Relaxed crystal structures

NiRh2Ir (I-4m2), relaxed in PBEsol:
{"group": "I-4m2", "cell": {"a": 3.722, "c": 7.471}, "sites": [["Ni", "2a", 0, 0, 0], ["Ir", "2c", 0, 0.5, 0.25], ["Rh", "2b", 0, 0, 0.5], ["Rh", "2d", 0, 0.5, 0.75]]}

Ni4Rh3Pt (C222), relaxed in r2SCAN:
{"group": "C222", "cell": {"a": 5.19, "b": 7.5, "c": 5.188}, "sites": [["Pt", "2a", 0, 0, 0], ["Ni", "2b", 0, 0.5, 0], ["Rh", "2c", 0.5, 0, 0.5], ["Ni", "2d", 0, 0, 0.5], ["Rh", "4k", 0.25, 0.25, 0.2557], ["Ni", "4k", 0.25, 0.25, 0.7517]]}
